Relaxed structures: I4/mmm Rb2HgO2(001) on Immm CsS(101)

9 cells of Rb2HgO2(001) on 4 of CsS(101), with [3-10] along [11-1]; the film is strained by +2.9% and −2.7% in the plane and +0.1% along its normal. The learned potential PET-MAD placed the film on the substrate, for up to three pairs of terminations. DFT then relaxed up to 6 Å on each side of the interface, with the rest of the substrate held and the rest of the film rigid, and the same atoms of each slab alone.

The interface (40 Cs, 27 Hg, 54 O, 54 Rb and 40 S atoms), relaxed in r2SCAN+rVV10:
215
Lattice="12.6108 0 0 -4.0872 11.9301 0 0 0 56" pbc="T T F"
Cs -0.369 4.771 7.291
Cs 5.936 4.771 7.291
Cs -2.413 10.736 7.291
Cs 3.893 10.736 7.291
S 1.467 2.15 8.409
S 7.773 2.15 8.409
S 2.705 3.867 8.395
S 9.01 3.867 8.395
S -0.577 8.115 8.409
S 5.729 8.115 8.409
S 0.661 9.832 8.395
S 6.966 9.832 8.395
Cs 4.609 1.216 9.562
Cs 10.915 1.216 9.562
Cs 2.565 7.181 9.562
Cs 8.871 7.181 9.562
Cs 1.7 3.295 11.658
Cs 8.006 3.295 11.658
Cs -0.343 9.26 11.658
Cs 5.962 9.26 11.658
S 3.603 0.637 12.841
S 9.909 0.637 12.841
S 4.827 2.35 12.841
S 11.132 2.35 12.841
S 1.56 6.602 12.841
S 7.865 6.602 12.841
S 2.783 8.315 12.841
S 9.089 8.315 12.841
Cs -1.615 5.659 14.016
Cs 4.69 5.659 14.016
Cs -3.659 11.624 14.016
Cs 2.646 11.624 14.016
Cs 3.785 1.801 16.109
Cs 10.09 1.801 16.109
Cs 1.741 7.766 16.109
Cs 8.047 7.766 16.109
S 0.61 0.858 17.284
S 6.915 0.858 17.284
S 3.648 5.11 17.284
S 9.953 5.11 17.284
S -1.434 6.823 17.284
S 4.872 6.823 17.284
S 1.604 11.075 17.284
S 7.91 11.075 17.284
Cs 0.473 4.167 18.46
Cs 6.778 4.167 18.46
Cs -1.571 10.132 18.46
Cs 4.735 10.132 18.46
Cs 5.873 0.309 20.553
Cs 12.178 0.309 20.553
Cs 3.83 6.274 20.553
Cs 10.135 6.274 20.553
S -0.569 3.618 21.728
S 5.736 3.618 21.728
S 0.655 5.331 21.728
S 6.96 5.331 21.728
S -2.613 9.583 21.728
S 3.693 9.583 21.728
S -1.389 11.296 21.728
S 4.916 11.296 21.728
Cs 2.537 2.638 22.814
Cs 6.843 8.655 22.778
Cs 8.895 2.688 22.901
Cs 0.522 8.626 23.065
Cs 5.995 4.77 24.932
Cs -0.349 4.762 25.045
Cs 3.817 10.747 24.986
Cs -2.252 10.681 25.054
S 2.823 3.762 25.97
S 5.795 8.123 25.99
S 7.023 9.83 26.025
S 7.888 2.145 26.146
S 1.542 2.102 26.199
S 9.097 3.873 26.201
S -0.396 7.97 26.382
S 0.784 9.726 26.498
Cs 10.926 1 27.083
Cs 4.798 1.369 27.142
Cs 2.949 6.878 27.105
Cs 8.783 7.257 27.14
Rb 5.313 9.13 29.325
Rb 2.735 3.675 29.404
Rb 6.638 4.951 29.412
Rb 7.963 1.189 29.547
Rb 8.97 10.433 29.458
Rb 1.199 8.026 29.695
Rb -2.072 6.284 29.847
O 3.99 6.474 29.783
O 5.301 2.328 29.88
Rb -0.751 2.667 29.89
O 7.85 7.631 29.867
Rb 0.035 11.437 29.867
O 6.511 11.907 29.875
O 1.659 1.044 30.117
O 0.47 5.213 30.149
O 2.757 10.443 30.102
O 9.171 3.767 30.164
O -1.333 9.024 30.218
Hg 4.009 6.442 31.763
Hg 7.811 7.69 31.845
Hg 5.345 2.397 31.859
Hg 6.454 11.794 31.852
Hg 1.661 1.074 32.074
Hg 9.13 3.759 32.117
Hg 0.423 5.162 32.106
Hg 2.759 10.418 32.06
Hg -1.229 9.042 32.166
O 4.019 6.416 33.744
O 5.398 2.44 33.829
O 7.801 7.74 33.819
O 6.417 11.715 33.822
O 1.653 1.112 34.04
O 2.697 10.392 34.028
O 9.132 3.763 34.079
O 0.305 5.092 34.06
O -1.083 9.066 34.114
Rb 7.957 1.114 34.368
Rb 11.706 2.439 34.368
Rb 2.845 3.765 34.368
Rb 6.594 5.091 34.368
Rb 10.344 6.416 34.368
Rb 1.482 7.742 34.368
Rb 5.232 9.067 34.368
Rb 8.981 10.393 34.368
Rb 0.12 11.718 34.368
Rb 1.651 1.114 36.727
Rb 5.401 2.439 36.727
Rb 9.15 3.765 36.727
Rb 0.289 5.091 36.727
Rb 4.038 6.416 36.727
Rb 7.788 7.742 36.727
Rb -1.074 9.067 36.727
Rb 2.676 10.393 36.727
Rb 6.425 11.718 36.727
O 7.957 1.114 37.13
O 11.706 2.439 37.13
O 2.845 3.765 37.13
O 6.594 5.091 37.13
O 10.344 6.416 37.13
O 1.482 7.742 37.13
O 5.232 9.067 37.13
O 8.981 10.393 37.13
O 0.12 11.718 37.13
Hg 7.957 1.114 39.115
Hg 11.706 2.439 39.115
Hg 2.845 3.765 39.115
Hg 6.594 5.091 39.115
Hg 10.344 6.416 39.115
Hg 1.482 7.742 39.115
Hg 5.232 9.067 39.115
Hg 8.981 10.393 39.115
Hg 0.12 11.718 39.115
O 7.957 1.114 41.1
O 11.706 2.439 41.1
O 2.845 3.765 41.1
O 6.594 5.091 41.1
O 10.344 6.416 41.1
O 1.482 7.742 41.1
O 5.232 9.067 41.1
O 8.981 10.393 41.1
O 0.12 11.718 41.1
Rb 1.651 1.114 41.502
Rb 5.401 2.439 41.502
Rb 9.15 3.765 41.502
Rb 0.289 5.091 41.502
Rb 4.038 6.416 41.502
Rb 7.788 7.742 41.502
Rb -1.074 9.067 41.502
Rb 2.676 10.393 41.502
Rb 6.425 11.718 41.502
Rb 7.957 1.114 43.862
Rb 11.706 2.439 43.862
Rb 2.845 3.765 43.862
Rb 6.594 5.091 43.862
Rb 10.344 6.416 43.862
Rb 1.482 7.742 43.862
Rb 5.232 9.067 43.862
Rb 8.981 10.393 43.862
Rb 0.12 11.718 43.862
O 1.651 1.114 44.265
O 5.401 2.439 44.265
O 9.15 3.765 44.265
O 0.289 5.091 44.265
O 4.038 6.416 44.265
O 7.788 7.742 44.265
O -1.074 9.067 44.265
O 2.676 10.393 44.265
O 6.425 11.718 44.265
Hg 1.651 1.116 46.233
Hg 5.401 2.442 46.233
Hg 9.15 3.767 46.233
Hg 0.289 5.093 46.233
Hg 4.038 6.418 46.233
Hg 7.788 7.744 46.233
Hg -1.073 9.069 46.233
Hg 2.676 10.395 46.233
Hg 6.426 11.72 46.233
O 1.654 1.118 48.203
O 5.404 2.443 48.203
O 9.153 3.769 48.203
O 0.292 5.094 48.203
O 4.041 6.42 48.203
O 7.791 7.745 48.203
O -1.071 9.071 48.203
O 2.679 10.396 48.203
O 6.428 11.722 48.203
Rb 7.958 1.117 48.681
Rb 11.708 2.443 48.681
Rb 2.846 3.768 48.681
Rb 6.596 5.094 48.681
Rb 10.345 6.419 48.681
Rb 1.484 7.745 48.681
Rb 5.233 9.07 48.681
Rb 8.983 10.396 48.681
Rb 0.122 11.722 48.681

The strained slab of I4/mmm Rb2HgO2(001) alone (27 Hg, 54 O and 54 Rb atoms), relaxed in r2SCAN+rVV10:
135
Lattice="12.6108 0 0 -4.0872 11.9301 0 0 0 33.6" pbc="T T F"
Rb 7.961 1.12 7.294
Rb 11.711 2.448 7.293
Rb 2.85 3.773 7.294
Rb 6.6 5.099 7.293
Rb 10.35 6.423 7.294
Rb 1.488 7.749 7.293
Rb 5.238 9.076 7.294
Rb 8.988 10.4 7.293
Rb 0.125 11.727 7.294
O 1.657 1.123 7.719
O 5.406 2.449 7.719
O 9.156 3.774 7.719
O 0.295 5.1 7.719
O 4.045 6.426 7.719
O 7.794 7.751 7.719
O -1.067 9.077 7.719
O 2.683 10.403 7.719
O 6.432 11.728 7.719
Hg 1.654 1.117 9.687
Hg 5.403 2.443 9.687
Hg 9.153 3.768 9.687
Hg 0.292 5.094 9.687
Hg 4.041 6.42 9.687
Hg 7.79 7.745 9.687
Hg -1.071 9.071 9.687
Hg 2.679 10.396 9.687
Hg 6.428 11.722 9.687
O 1.65 1.111 11.654
O 5.4 2.437 11.654
O 9.149 3.762 11.654
O 0.288 5.088 11.654
O 4.037 6.413 11.654
O 7.787 7.739 11.654
O -1.075 9.064 11.654
O 2.675 10.39 11.654
O 6.424 11.716 11.654
Rb 7.958 1.112 12.067
Rb 11.707 2.438 12.067
Rb 2.846 3.763 12.067
Rb 6.595 5.089 12.067
Rb 10.345 6.415 12.067
Rb 1.483 7.74 12.067
Rb 5.233 9.066 12.067
Rb 8.982 10.391 12.067
Rb 0.121 11.717 12.067
Rb 1.652 1.112 14.427
Rb 5.402 2.438 14.427
Rb 9.151 3.763 14.427
Rb 0.29 5.089 14.427
Rb 4.039 6.415 14.427
Rb 7.789 7.74 14.427
Rb -1.073 9.066 14.427
Rb 2.677 10.391 14.427
Rb 6.426 11.717 14.427
O 7.958 1.112 14.829
O 11.707 2.438 14.829
O 2.846 3.763 14.829
O 6.595 5.089 14.829
O 10.345 6.415 14.829
O 1.483 7.74 14.829
O 5.233 9.066 14.829
O 8.982 10.391 14.829
O 0.121 11.717 14.829
Hg 7.958 1.112 16.814
Hg 11.707 2.438 16.814
Hg 2.846 3.763 16.814
Hg 6.595 5.089 16.814
Hg 10.345 6.415 16.814
Hg 1.483 7.74 16.814
Hg 5.233 9.066 16.814
Hg 8.982 10.391 16.814
Hg 0.121 11.717 16.814
O 7.958 1.112 18.799
O 11.707 2.438 18.799
O 2.846 3.763 18.799
O 6.595 5.089 18.799
O 10.345 6.415 18.799
O 1.483 7.74 18.799
O 5.233 9.066 18.799
O 8.982 10.391 18.799
O 0.121 11.717 18.799
Rb 1.652 1.112 19.202
Rb 5.402 2.438 19.202
Rb 9.151 3.763 19.202
Rb 0.29 5.089 19.202
Rb 4.039 6.415 19.202
Rb 7.789 7.74 19.202
Rb -1.073 9.066 19.202
Rb 2.677 10.391 19.202
Rb 6.426 11.717 19.202
Rb 7.958 1.112 21.561
Rb 11.707 2.438 21.561
Rb 2.846 3.763 21.561
Rb 6.595 5.089 21.561
Rb 10.345 6.415 21.561
Rb 1.483 7.74 21.561
Rb 5.233 9.066 21.561
Rb 8.982 10.391 21.561
Rb 0.121 11.717 21.561
O 1.652 1.112 21.964
O 5.402 2.438 21.964
O 9.151 3.763 21.964
O 0.29 5.089 21.964
O 4.039 6.415 21.964
O 7.789 7.74 21.964
O -1.073 9.066 21.964
O 2.677 10.391 21.964
O 6.426 11.717 21.964
Hg 1.652 1.114 23.933
Hg 5.402 2.44 23.933
Hg 9.151 3.765 23.933
Hg 0.29 5.091 23.933
Hg 4.039 6.417 23.933
Hg 7.789 7.742 23.933
Hg -1.073 9.068 23.933
Hg 2.677 10.393 23.933
Hg 6.426 11.719 23.933
O 1.655 1.116 25.902
O 5.405 2.442 25.902
O 9.154 3.767 25.902
O 0.293 5.093 25.902
O 4.042 6.418 25.902
O 7.792 7.744 25.902
O -1.07 9.069 25.902
O 2.68 10.395 25.902
O 6.429 11.72 25.902
Rb 7.959 1.115 26.38
Rb 11.709 2.441 26.38
Rb 2.847 3.767 26.38
Rb 6.597 5.092 26.38
Rb 10.346 6.418 26.38
Rb 1.485 7.743 26.38
Rb 5.234 9.069 26.38
Rb 8.984 10.395 26.38
Rb 0.122 11.72 26.38
